Relaxed point defects in Mg3Zn2O5 (R-3m)

Each is one defect in a periodic cell, named by the atoms that it adds and removes. Nearby atoms may have rearranged, and its site needn't be the most stable one. Unless it was free, the lattice is the bulk crystal's, which may come from another functional.

O in place of one Zn atom (Mg36O61Zn23, charge -4), loosely relaxed in r2SCAN:
120
Lattice="8.985 5.1875 0 0 10.375 0 0 3.4583 12.1823" pbc="T T T"
Mg 1.61 2.579 0.038
Mg 3.093 5.104 0.017
Mg 0.048 5.184 0.039
Mg 8.975 5.253 0.012
Mg 4.446 7.778 0.02
Mg 7.534 7.814 0.015
Mg 1.453 7.732 0.08
Mg 4.772 12.823 0.223
O 6.443 11.882 0.683
O 1.723 6.002 1.035
O 0.126 3.308 1.109
O 3.154 3.371 1.097
O 0 8.766 1.115
O 5.999 3.84 1.242
O 4.502 6.131 1.158
O 7.507 6.154 1.172
O 2.943 8.593 1.161
O 5.979 8.631 1.166
O 4.198 11.054 1.193
O 1.46 11.201 1.163
O 8.265 10.781 1.746
Zn 0.095 1.739 2.425
Zn 1.013 4.807 2.433
Zn 5.956 6.835 2.429
Zn 2.911 6.901 2.432
Zn 1.448 9.413 2.434
Zn 3.033 12.143 2.44
Zn 7.511 14.652 2.449
Zn 4.455 4.267 2.45
Zn 7.416 9.305 2.507
Zn 4.465 9.565 2.459
Zn 6.846 11.92 2.456
O 3.022 5.231 3.721
O 4.541 7.814 3.71
O 8.977 15.548 3.723
O 1.497 2.518 3.75
O 5.995 5.232 3.769
O 1.599 7.835 3.776
O 7.499 7.76 3.753
O 3.003 10.369 3.759
O 6.026 10.361 3.772
O 4.428 13.016 3.778
O 7.458 13.037 3.871
O 0.091 5.094 4.105
Mg 2.949 3.483 4.839
Mg 0.033 8.608 4.846
Mg 4.523 11.281 4.831
Mg 0.05 3.394 4.94
Mg 7.495 6.03 4.889
Mg 1.527 6.109 4.889
Mg 4.5 6.067 4.874
Mg 3.03 8.665 4.879
Mg 6.007 8.651 4.907
Mg 1.52 11.214 4.875
Mg 7.56 11.229 4.923
Mg 5.951 13.842 4.869
O 4.499 4.333 6.113
O 3.003 6.935 6.097
O 5.999 6.93 6.112
O 1.502 9.52 6.126
O 4.502 9.507 6.113
O 0.013 12.092 6.117
O 3.003 12.086 6.126
O 5.999 12.088 6.116
O 7.497 14.716 6.13
O 1.561 4.283 6.188
O 0.023 6.953 6.172
O 7.477 9.485 6.176
Mg 0.026 5.184 7.294
Mg 3.003 5.191 7.287
Mg 1.508 7.795 7.322
Mg 4.483 7.788 7.288
Mg 7.493 7.778 7.31
Mg 0.004 10.371 7.304
Mg 3.005 10.376 7.294
Mg 5.995 10.381 7.297
Mg 1.527 12.955 7.313
Mg 4.502 12.96 7.273
Mg 7.494 12.985 7.296
Mg 5.989 15.566 7.313
O 4.441 6.092 8.392
O 5.996 13.789 8.434
O 7.525 16.453 8.449
O 0.016 3.456 8.478
O 1.501 6.059 8.476
O 2.993 8.659 8.471
O 5.99 8.654 8.477
O 1.504 11.234 8.482
O 4.502 11.229 8.467
O 7.5 11.246 8.486
O 3.019 13.811 8.486
O 8.981 13.852 8.521
Zn 1.481 4.327 9.738
Zn 5.956 6.966 9.707
Zn 4.485 9.53 9.736
Zn 7.491 9.542 9.73
Zn 2.986 12.081 9.75
Zn 5.991 12.126 9.727
Zn 4.423 14.685 9.702
Zn 8.983 17.283 9.735
Zn 0.023 6.927 9.763
Zn 3.051 6.883 9.783
Zn 1.508 9.499 9.781
Zn 7.45 14.719 9.783
O 5.861 15.609 10.589
O 2.944 5.137 10.944
O 4.525 7.844 10.949
O 3.003 10.382 10.943
O 1.527 7.761 10.962
O 7.494 7.851 10.957
O 6.002 10.428 10.976
O 8.979 10.381 10.952
O 1.47 12.944 10.963
O 4.46 12.921 10.978
O 7.483 12.992 11.029
O 8.966 15.569 11.023
Mg 5.995 8.76 12.178
Mg 5.862 13.742 12.176
Mg 2.894 13.783 12.179
Mg 7.57 16.619 12.177

O in place of one Zn atom (Mg36O61Zn23, charge -1, atomic moments summing to 0.9 μB), loosely relaxed in r2SCAN:
120
Lattice="8.985 5.1875 0 0 10.375 0 0 3.4583 12.1823" pbc="T T T"
Mg 1.527 2.587 0.012
Mg 4.504 2.607 0.016
Mg 6.001 5.237 0.012
Mg 4.481 7.787 0.02
Mg 7.502 7.808 0.022
Mg 2.974 10.375 0.016
Mg 1.458 7.768 0.068
O 1.646 5.998 1.105
O 7.098 11.512 1.066
O 8.975 13.954 1.09
O 0.041 3.412 1.178
O 3.013 3.457 1.181
O 4.509 6.091 1.175
O 7.485 6.093 1.18
O 3.002 8.657 1.173
O 6.033 8.704 1.205
O 1.51 11.243 1.171
O 4.472 11.256 1.182
O 5.959 13.92 1.165
O 8.304 11.134 1.704
Zn 0.021 1.68 2.438
Zn 1.466 4.398 2.448
Zn 4.484 4.362 2.438
Zn 1.43 9.383 2.438
Zn 2.959 12.095 2.446
Zn 7.546 14.562 2.437
Zn 2.888 6.936 2.452
Zn 5.987 6.884 2.455
Zn 4.495 9.528 2.457
Zn 7.557 9.403 2.56
Zn 5.93 12.207 2.56
O 1.501 2.558 3.714
O 3 5.184 3.71
O 5.972 5.194 3.719
O 7.487 7.746 3.734
O 4.521 7.789 3.704
O 0.002 10.361 3.71
O 3.019 10.385 3.712
O 6.018 10.377 3.7
O 4.463 12.975 3.733
O 0.032 5.033 3.823
O 1.584 7.825 3.766
O 7.378 13.023 3.779
Mg 1.479 6.076 4.827
Mg 7.531 11.264 4.814
Mg 8.982 13.782 4.817
Mg 0.02 3.398 4.931
Mg 2.978 3.457 4.882
Mg 7.484 6.02 4.881
Mg 4.487 6.063 4.88
Mg 5.997 8.645 4.897
Mg 3.014 8.655 4.884
Mg 1.508 11.21 4.879
Mg 4.498 11.239 4.898
Mg 5.974 13.857 4.918
O 1.513 4.306 6.114
O 0.004 6.915 6.086
O 3.008 6.913 6.102
O 5.994 6.914 6.108
O 1.502 9.514 6.108
O 4.499 9.512 6.099
O 7.484 9.496 6.111
O 0.002 12.087 6.109
O 2.997 12.098 6.11
O 5.978 12.102 6.116
O 4.492 14.697 6.109
O 7.486 14.707 6.124
Mg 0.004 5.185 7.275
Mg 2.994 5.188 7.285
Mg 1.502 7.783 7.28
Mg 4.493 7.782 7.295
Mg 7.488 7.778 7.307
Mg 0.004 10.365 7.294
Mg 2.994 10.373 7.301
Mg 6.001 10.38 7.286
Mg 1.508 12.959 7.307
Mg 4.491 12.966 7.307
Mg 7.49 12.969 7.285
Mg 5.993 15.567 7.311
O 0.005 3.46 8.473
O 1.499 6.049 8.465
O 4.491 6.057 8.477
O 0.002 8.644 8.492
O 2.999 8.646 8.475
O 5.987 8.655 8.477
O 1.496 11.236 8.49
O 4.494 11.238 8.481
O 7.494 11.248 8.482
O 3.002 13.831 8.486
O 5.996 13.831 8.5
O 7.496 16.431 8.498
Zn 1.501 4.325 9.729
Zn 0.008 6.915 9.728
Zn 2.999 6.912 9.724
Zn 5.984 6.934 9.729
Zn 1.511 9.519 9.742
Zn 4.499 9.524 9.732
Zn 7.493 9.531 9.726
Zn 0.019 12.114 9.742
Zn 5.995 12.101 9.733
Zn 4.483 14.711 9.732
Zn 2.993 12.099 9.758
Zn 7.495 14.709 9.77
O 0.01 5.211 10.984
O 3.004 5.189 10.993
O 1.53 7.762 10.969
O 4.508 7.799 10.983
O 7.482 7.84 10.959
O 3.003 10.381 10.98
O 5.997 10.416 11.003
O 1.503 12.978 10.977
O 4.485 12.965 10.999
O 7.509 13.006 11.046
O 5.975 15.593 10.978
O 8.975 15.558 11.039
Mg 5.916 13.808 12.13
Mg 7.505 16.58 12.143
Mg 0.01 3.51 12.175
Mg 0.124 8.603 12.166
Mg 3.055 8.636 12.16

O in place of one Zn atom (Mg36O61Zn23, charge -3, atomic moments summing to 0.9 μB), loosely relaxed in r2SCAN:
120
Lattice="8.985 5.1875 0 0 10.375 0 0 3.4583 12.1823" pbc="T T T"
Mg 1.502 2.645 0.019
Mg 5.98 5.227 0.004
Mg 4.458 7.772 0.013
Mg 2.939 10.388 0.009
Mg 4.514 12.955 0.023
Mg 1.454 7.775 0.061
Mg 8.865 10.556 0.32
O 7.144 11.425 0.718
O 0.006 3.427 1.149
O 1.637 6.03 1.092
O 5.963 8.648 1.15
O 4.411 11.217 1.146
O 8.971 13.965 1.091
O 3.013 3.453 1.164
O 4.5 6.071 1.165
O 7.472 6.104 1.176
O 2.978 8.656 1.17
O 1.482 11.261 1.168
O 5.976 13.913 1.152
Zn 0.051 1.723 2.436
Zn 4.479 4.281 2.438
Zn 5.94 6.844 2.439
Zn 2.874 6.915 2.45
Zn 1.426 9.403 2.442
Zn 4.455 9.562 2.441
O 8.286 10.942 2.403
Zn 6.341 12.04 2.388
Zn 3.013 12.133 2.438
Zn 7.536 14.596 2.432
Zn 1.314 4.548 2.498
Zn 7.366 9.298 2.456
O 1.513 2.529 3.724
O 3.059 5.209 3.719
O 5.994 5.206 3.717
O 4.535 7.795 3.703
O 7.497 7.753 3.733
O 0.01 10.373 3.714
O 3.011 10.382 3.716
O 5.953 10.362 3.732
O 4.47 12.986 3.718
O 1.606 7.846 3.78
O 7.402 13.08 3.793
O 0.281 5.003 4.108
Mg 7.663 11.23 4.643
Mg 0.012 8.607 4.828
Mg 2.974 3.469 4.866
Mg 7.494 6.016 4.874
Mg 1.582 6.126 4.906
Mg 4.517 6.062 4.874
Mg 3.037 8.675 4.881
Mg 6.006 8.657 4.897
Mg 1.527 11.21 4.874
Mg 4.526 11.272 4.858
Mg 5.963 13.833 4.885
Mg 0.044 3.356 4.963
O 0.032 6.947 6.108
O 3.027 6.927 6.111
O 6.004 6.915 6.1
O 1.515 9.523 6.113
O 4.502 9.506 6.103
O 7.49 9.469 6.121
O 0.014 12.074 6.119
O 3.011 12.09 6.11
O 5.981 12.11 6.108
O 4.509 14.706 6.104
O 7.498 14.718 6.117
O 1.585 4.268 6.213
Mg 0.02 5.188 7.254
Mg 3.013 5.183 7.305
Mg 1.503 7.8 7.306
Mg 4.496 7.786 7.292
Mg 7.493 7.774 7.308
Mg 0.01 10.364 7.304
Mg 3.008 10.375 7.301
Mg 6.017 10.387 7.251
Mg 1.532 12.956 7.325
Mg 4.504 12.964 7.287
Mg 7.496 12.962 7.261
Mg 6.003 15.559 7.303
O 4.478 6.072 8.439
O 0.009 3.454 8.482
O 1.501 6.06 8.471
O 5.988 8.648 8.469
O 0.001 8.656 8.485
O 3.003 8.655 8.473
O 1.513 11.241 8.483
O 4.509 11.234 8.47
O 7.502 11.231 8.456
O 3.025 13.823 8.504
O 5.996 13.826 8.461
O 7.5 16.435 8.474
Zn 1.487 4.352 9.737
Zn 2.995 6.918 9.743
Zn 5.968 6.94 9.713
Zn 4.486 9.52 9.733
Zn 7.487 9.537 9.718
Zn 0.009 12.116 9.737
Zn 5.988 12.103 9.709
Zn 4.46 14.708 9.708
Zn 0 6.957 9.773
Zn 1.481 9.501 9.798
Zn 2.984 12.092 9.757
Zn 7.482 14.701 9.793
O 5.877 15.619 10.824
O 2.966 5.196 10.986
O 1.521 7.771 10.957
O 4.49 7.807 10.982
O 7.47 7.844 10.959
O 0.008 10.421 10.976
O 3.001 10.389 10.974
O 5.978 10.392 10.984
O 8.974 10.393 10.98
O 4.443 12.948 10.981
O 7.444 12.948 10.951
O 1.486 12.992 10.975
Mg 5.863 13.807 12.089
Mg 7.497 16.564 12.131
Mg 3.005 8.624 12.177
Mg 8.98 8.708 12.178
Mg 7.488 11.267 12.164

Mg in place of one O atom (Mg37O59Zn24, charge +2), loosely relaxed in r2SCAN:
120
Lattice="8.985 5.1875 0 0 10.375 0 0 3.4583 12.1823" pbc="T T T"
Mg 1.499 2.594 0.042
Mg 4.48 2.615 0.047
Mg 4.51 7.802 0.047
Mg 7.491 7.781 0.042
Mg 0.002 0.044 0.098
Mg 0.002 5.143 0.054
Mg 3.023 5.187 0.108
Mg 5.98 5.209 0.051
Mg 1.546 7.825 0.055
Mg 3.009 10.396 0.051
Mg 5.966 10.375 0.106
Mg 7.444 13.012 0.055
O 0.002 3.455 1.197
O 2.993 3.466 1.205
O 1.485 6.072 1.158
O 4.497 6.068 1.21
O 7.486 6.066 1.209
O 0.002 8.646 1.16
O 3.011 8.668 1.202
O 5.996 8.654 1.204
O 1.502 11.254 1.21
O 4.491 11.255 1.21
O 7.504 11.258 1.157
O 5.978 13.856 1.2
Zn 0.001 6.921 2.443
Zn 0.001 1.741 2.473
Zn 1.498 4.323 2.469
Zn 4.498 4.322 2.478
Zn 2.998 6.926 2.468
Zn 5.989 6.924 2.468
Zn 1.502 9.519 2.466
Zn 4.489 9.509 2.478
Zn 7.489 9.51 2.469
Zn 2.998 12.111 2.468
Zn 5.988 12.114 2.467
Zn 7.484 14.707 2.466
O 1.498 2.595 3.713
O 0.001 5.187 3.696
O 2.992 5.186 3.697
O 5.986 5.184 3.711
O 1.5 7.778 3.692
O 4.498 7.777 3.714
O 7.489 7.781 3.713
O 0.001 10.369 3.707
O 3 10.371 3.711
O 5.995 10.374 3.697
O 4.488 12.964 3.714
O 7.486 12.964 3.691
Mg 0.001 3.462 4.887
Mg 2.992 3.457 4.884
Mg 1.501 6.049 4.875
Mg 4.489 6.045 4.882
Mg 7.471 6.055 4.862
Mg 0 8.619 4.853
Mg 3.004 8.635 4.883
Mg 5.994 8.645 4.884
Mg 1.515 11.243 4.862
Mg 4.497 11.231 4.881
Mg 7.486 11.236 4.874
Mg 5.982 13.822 4.882
O 1.497 4.325 6.091
O 0.001 6.912 6.093
O 3.001 6.903 6.088
O 5.998 6.904 6.108
O 1.509 9.497 6.068
O 4.504 9.502 6.09
O 7.49 9.512 6.09
O 0 12.101 6.086
O 2.987 12.09 6.109
O 5.984 12.089 6.086
O 4.481 14.689 6.09
O 7.477 14.683 6.067
Mg -0.001 10.353 7.101
Mg 0 5.2 7.276
Mg 2.992 5.18 7.266
Mg 1.507 7.774 7.275
Mg 4.516 7.759 7.273
Mg 7.494 7.777 7.282
Mg 3.001 10.354 7.275
Mg 5.994 10.367 7.266
Mg 4.468 12.946 7.271
Mg 1.491 12.967 7.281
Mg 7.478 12.959 7.272
Mg 5.983 15.542 7.273
O 3.063 8.596 8.426
O 8.984 8.696 8.447
O 5.919 13.78 8.421
O 4.516 6.006 8.501
O 1.512 6.076 8.493
O 6.033 8.626 8.495
O 1.458 11.188 8.503
O 4.468 11.194 8.5
O 7.473 11.262 8.492
O 2.951 13.814 8.495
O 8.984 13.848 8.461
O 7.52 16.368 8.499
Mg 8.982 15.498 9.524
Zn 3.076 6.83 9.742
Zn 6.018 6.9 9.743
Zn 0.001 6.964 9.731
Zn 4.643 9.481 9.746
Zn 5.912 12.013 9.739
Zn 2.971 12.086 9.742
Zn 4.342 14.668 9.746
Zn 1.515 4.436 9.751
Zn 7.475 9.62 9.752
Zn 2.02 9.265 9.87
Zn 0.006 12.6 9.884
Zn 6.957 14.446 9.867
O 0.003 5.189 11.005
O 2.991 5.199 11.036
O 1.511 7.759 11.033
O 4.472 7.81 10.998
O 7.452 7.834 11.044
O 5.999 10.389 11.036
O 7.48 12.947 11.032
O 1.54 13.021 11.045
O 4.518 12.997 10.996
O 3.049 10.414 11.058
O 5.942 15.601 11.058

Mg in place of one O atom (Mg37O59Zn24, charge +4), loosely relaxed in r2SCAN:
120
Lattice="8.985 5.1875 0 0 10.375 0 0 3.4583 12.1823" pbc="T T T"
Mg 0.002 0.04 0.052
Mg 1.479 2.598 0.061
Mg 4.426 2.702 0.068
Mg 2.994 5.308 0.087
Mg 5.97 5.273 0.068
Mg 7.507 7.775 0.065
Mg 4.564 7.889 0.065
Mg 3.017 10.463 0.07
Mg 5.998 10.5 0.088
Mg 0.002 5.144 0.24
Mg 1.655 7.955 0.188
Mg 7.335 13.142 0.193
O 2.923 3.555 1.149
O 1.468 6.171 1.15
O 0.003 8.66 1.12
O 6.066 8.743 1.143
O 4.503 6.147 1.209
O 7.492 6.075 1.195
O 8.984 8.638 1.18
O 3.079 8.77 1.242
O 1.493 11.266 1.195
O 4.486 11.333 1.21
O 7.52 11.358 1.159
O 5.911 13.959 1.247
Zn 0.001 1.72 2.483
Zn 1.512 4.308 2.495
Zn 4.48 4.363 2.491
Zn 3.025 6.946 2.49
Zn 5.994 6.918 2.484
Zn 0.001 6.957 2.469
Zn 4.509 9.549 2.489
Zn 7.476 9.496 2.494
Zn 1.511 9.556 2.503
Zn 2.993 12.107 2.482
Zn 5.966 12.134 2.491
Zn 7.477 14.745 2.506
O 1.494 2.563 3.718
O 0.003 5.157 3.656
O 2.989 5.176 3.685
O 5.988 5.184 3.733
O 1.51 7.778 3.681
O 4.521 7.77 3.713
O 7.495 7.751 3.717
O 0.002 10.354 3.712
O 3.001 10.371 3.73
O 6 10.362 3.684
O 4.469 12.958 3.713
O 7.481 12.967 3.683
Mg 0.001 3.437 4.872
Mg 2.986 3.432 4.876
Mg 1.496 6.026 4.853
Mg 4.491 6.022 4.876
Mg 7.49 6.019 4.898
Mg 0.002 8.608 4.874
Mg 3.012 8.614 4.871
Mg 6.003 8.619 4.878
Mg 1.5 11.206 4.898
Mg 4.498 11.209 4.873
Mg 7.493 11.213 4.852
Mg 5.978 13.802 4.873
O 0.001 6.845 6.027
O 1.49 4.286 6.074
O 3.017 6.859 6.07
O 6.029 6.853 6.144
O 1.521 9.477 6.083
O 4.528 9.46 6.078
O 7.499 9.474 6.075
O 2.959 12.04 6.144
O 5.973 12.045 6.068
O 4.46 14.648 6.078
O 7.471 14.664 6.081
O 0.002 12.037 6.17
Mg 2.983 5.142 7.236
Mg 0.002 5.166 7.241
Mg 1.516 7.707 7.221
Mg 4.543 7.705 7.248
Mg 0.002 10.246 7.237
Mg 3.041 10.275 7.213
Mg 6.006 10.329 7.236
Mg 4.445 12.894 7.245
Mg 7.475 12.896 7.222
Mg 1.48 12.971 7.249
Mg 5.953 15.464 7.216
Mg 7.506 7.781 7.252
O 0.006 8.435 8.272
O 3.086 8.501 8.357
O 5.905 13.682 8.35
O 0 3.431 8.46
O 4.55 5.935 8.523
O 1.537 5.992 8.486
O 6.06 8.555 8.482
O 4.432 11.126 8.519
O 7.453 11.183 8.487
O 2.924 13.737 8.478
O 1.336 10.959 8.801
O 7.627 16.149 8.786
Zn 0.002 6.889 9.637
Zn 1.432 4.356 9.738
Zn 3.037 6.887 9.681
Zn 4.805 9.509 9.734
Zn 7.545 9.545 9.737
Zn 5.943 12.07 9.668
Zn -0.001 12.285 9.728
Zn 4.153 14.699 9.734
Zn 5.979 6.954 9.787
Zn 2.361 9.512 9.753
Zn 3.005 12.139 9.787
Zn 6.586 14.704 9.753
Mg 8.964 14.681 9.768
O 1.347 8.225 10.89
O 7.655 13.456 10.887
O -0.001 5.299 10.993
O 2.931 5.293 11.021
O 7.517 7.807 11.01
O 4.433 7.917 10.973
O 6.055 10.481 11.014
O 1.478 12.997 11.011
O 4.56 13.108 10.967
O 3.055 10.575 11.157
O 5.936 15.77 11.166

Mg in place of one O atom (Mg37O59Zn24, charge -2), loosely relaxed in r2SCAN:
120
Lattice="8.985 5.1875 0 0 10.375 0 0 3.4583 12.1823" pbc="T T T"
Mg 0.013 5.228 0.033
Mg 3.001 5.181 0.031
Mg 4.542 7.753 0.041
Mg 6.009 10.372 0.029
Mg 4.464 12.937 0.035
O 7.538 6.018 0.798
O 0.02 8.67 0.837
O 1.483 11.205 0.851
O 2.967 3.433 1.201
O 0.014 3.537 1.171
O 4.534 6.019 1.195
O 1.519 6.084 1.191
O 3.064 8.605 1.182
O 6.043 8.623 1.196
O 4.484 11.2 1.191
O 7.499 11.276 1.199
O 5.927 13.778 1.166
Mg 8.961 15.574 2.039
Zn 6.33 6.725 2.387
Zn 2.742 11.966 2.396
Zn 8.984 12.411 2.393
Zn 4.416 4.276 2.489
Zn 1.497 4.444 2.488
Zn 3.109 6.857 2.488
Zn 4.603 9.445 2.487
Zn 7.493 9.613 2.49
Zn 5.889 12.043 2.489
Zn 1.858 9.3 2.748
Zn 0.005 2.156 2.784
Zn 7.123 14.466 2.772
O 1.624 2.795 3.839
O 2.995 5.196 3.763
O 1.571 7.577 3.826
O 4.441 7.815 3.774
O 8.98 10.343 3.767
O 3.202 10.422 3.819
O 5.98 10.377 3.765
O 7.376 12.755 3.848
O 4.517 12.992 3.763
O 5.764 5.215 3.851
O 7.354 7.979 3.856
Mg 7.421 6.095 4.809
Mg 1.549 11.282 4.803
Mg 8.977 13.764 4.804
Mg 3.059 3.493 4.94
Mg 1.48 5.988 4.938
Mg 4.433 6.11 4.938
Mg 5.911 8.676 4.942
Mg 7.493 11.166 4.945
Mg 4.536 11.29 4.936
Mg 3.013 8.637 4.977
Mg 8.98 8.695 4.992
Mg 5.949 13.816 4.988
O 5.962 6.935 6.145
O 8.98 6.91 6.069
O 1.487 9.512 6.072
O 3.007 12.12 6.14
O 8.981 12.083 6.144
O 7.49 14.699 6.071
O 1.499 4.341 6.179
O 2.998 6.917 6.176
O 4.489 9.519 6.175
O 7.476 9.53 6.184
O 5.97 12.101 6.182
O 4.48 14.701 6.181
Mg 8.982 15.555 7.239
Mg 3 5.196 7.346
Mg 1.486 7.78 7.304
Mg 7.47 7.777 7.306
Mg 2.986 10.389 7.302
Mg 1.506 12.964 7.305
Mg 7.493 12.965 7.305
Mg 5.989 15.577 7.302
Mg 4.487 7.789 7.351
Mg 5.975 10.385 7.35
Mg 8.982 10.383 7.358
Mg 4.487 12.973 7.351
O 1.488 11.218 8.44
O 7.49 16.404 8.438
O 1.51 6.074 8.491
O 4.503 6.062 8.505
O 8.982 8.63 8.466
O 2.979 8.658 8.498
O 5.968 8.653 8.493
O 4.471 11.25 8.505
O 7.472 11.26 8.496
O 3.01 13.841 8.491
O 6.001 13.844 8.496
O 8.982 13.83 8.459
Zn 1.548 4.342 9.704
Zn 5.972 6.888 9.729
Zn 0.004 6.955 9.734
Zn 1.499 9.501 9.736
Zn 7.448 9.526 9.708
Zn 0.002 12.046 9.674
Zn 3.019 12.078 9.733
Zn 7.493 14.69 9.736
Zn 2.994 6.926 9.77
Zn 4.483 9.508 9.771
Zn 5.993 12.115 9.77
Zn 4.509 14.696 9.766
O 0.017 5.237 10.849
O 7.447 7.732 10.843
O 1.559 12.928 10.848
O 0.009 10.326 10.935
O 3.039 5.201 10.957
O 1.508 7.79 11.01
O 4.481 7.77 11.012
O 3.009 10.36 11.01
O 5.961 10.392 10.95
O 4.52 12.961 11.015
O 7.499 12.98 11.01
O 5.996 15.544 11.005
Mg 0.016 3.439 11.819
Mg 1.474 6.056 12.175
Mg 5.997 8.6 12.164
Mg 1.536 11.244 12.161
Mg 7.533 11.251 12.165
Mg 3.009 13.795 12.169
Mg 7.473 16.438 12.165

Mg in place of one O atom (Mg37O59Zn24, charge +3, atomic moments summing to 0.5 μB), loosely relaxed in r2SCAN:
120
Lattice="8.985 5.1875 0 0 10.375 0 0 3.4583 12.1823" pbc="T T T"
Mg 1.483 2.626 0.043
Mg 7.503 7.807 0.046
Mg 0.001 0.058 0.053
Mg 4.443 2.693 0.062
Mg 2.999 5.294 0.078
Mg 5.984 5.267 0.062
Mg 1.581 7.912 0.12
Mg 4.546 7.879 0.059
Mg 3.003 10.455 0.063
Mg 5.991 10.484 0.079
Mg 7.409 13.102 0.124
Mg 0.003 5.179 0.208
O -0.001 3.477 1.175
O 2.945 3.547 1.156
O 1.481 6.144 1.178
O 4.504 6.132 1.205
O 7.491 6.099 1.196
O 0.002 8.69 1.162
O 3.039 8.744 1.219
O 6.043 8.735 1.153
O 1.494 11.288 1.196
O 4.484 11.319 1.205
O 7.508 11.332 1.181
O 5.949 13.933 1.222
Zn 0.001 1.732 2.476
Zn 1.512 4.315 2.49
Zn 4.492 4.356 2.476
Zn 3.007 6.946 2.473
Zn 5.991 6.926 2.474
Zn 0.002 6.956 2.474
Zn 4.496 9.542 2.474
Zn 7.476 9.502 2.489
Zn 1.504 9.55 2.484
Zn 2.996 12.114 2.473
Zn 5.982 12.134 2.474
Zn 7.484 14.739 2.486
O 1.498 2.57 3.717
O 0.002 5.156 3.675
O 2.992 5.172 3.69
O 5.991 5.182 3.722
O 1.505 7.774 3.693
O 4.508 7.771 3.707
O 7.491 7.757 3.717
O 0.002 10.363 3.714
O 2.998 10.369 3.72
O 5.997 10.359 3.689
O 4.481 12.958 3.707
O 7.484 12.962 3.693
Mg 0.001 3.429 4.885
Mg 2.991 3.431 4.883
Mg 1.496 6.023 4.864
Mg 4.49 6.022 4.871
Mg 7.488 6.022 4.893
Mg 0.002 8.613 4.873
Mg 3.004 8.618 4.876
Mg 5.997 8.619 4.883
Mg 1.501 11.209 4.892
Mg 4.499 11.21 4.87
Mg 7.492 11.211 4.863
Mg 5.984 13.805 4.876
O 1.491 4.278 6.086
O 0.002 6.853 6.051
O 3.011 6.861 6.074
O 6.015 6.859 6.131
O 1.51 9.474 6.079
O 4.517 9.468 6.08
O 7.497 9.465 6.087
O 2.973 12.046 6.129
O 5.978 12.048 6.072
O 4.471 14.656 6.08
O 7.479 14.662 6.079
O 0.001 12.04 6.153
Mg 2.982 5.141 7.248
Mg 1.508 7.716 7.242
Mg 3.021 10.295 7.228
Mg 6.005 10.328 7.248
Mg 4.453 12.901 7.249
Mg 7.484 12.904 7.242
Mg 5.968 15.483 7.228
Mg 0.002 5.15 7.258
Mg 4.533 7.714 7.253
Mg 7.505 7.747 7.283
Mg 0.002 10.265 7.251
Mg 1.482 12.934 7.282
O 0.006 8.488 8.331
O 3.079 8.507 8.365
O 5.911 13.689 8.356
O 0.001 3.401 8.488
O 4.536 5.947 8.52
O 1.524 5.993 8.488
O 6.045 8.567 8.478
O 4.451 11.136 8.515
O 7.465 11.182 8.488
O 2.941 13.753 8.475
O 1.424 11.018 8.671
O 7.562 16.198 8.678
Zn 1.432 4.35 9.743
Zn 0.001 6.902 9.658
Zn 3.024 6.891 9.697
Zn 2.314 9.519 9.741
Zn 4.791 9.516 9.741
Zn 7.548 9.537 9.743
Zn 5.958 12.074 9.69
Zn 4.177 14.705 9.742
Zn 6.636 14.708 9.741
Zn 5.98 6.96 9.781
Zn 3.005 12.144 9.778
Zn 0.002 12.226 9.798
Mg 8.964 14.747 9.869
O 1.394 8.13 10.899
O 7.601 13.34 10.893
O 0 5.295 11
O 2.941 5.292 11.023
O 7.489 7.849 11.019
O 4.445 7.909 10.976
O 6.045 10.481 11.019
O 1.502 13.036 11.017
O 4.546 13.099 10.972
O 3.059 10.553 11.137
O 5.932 15.746 11.146
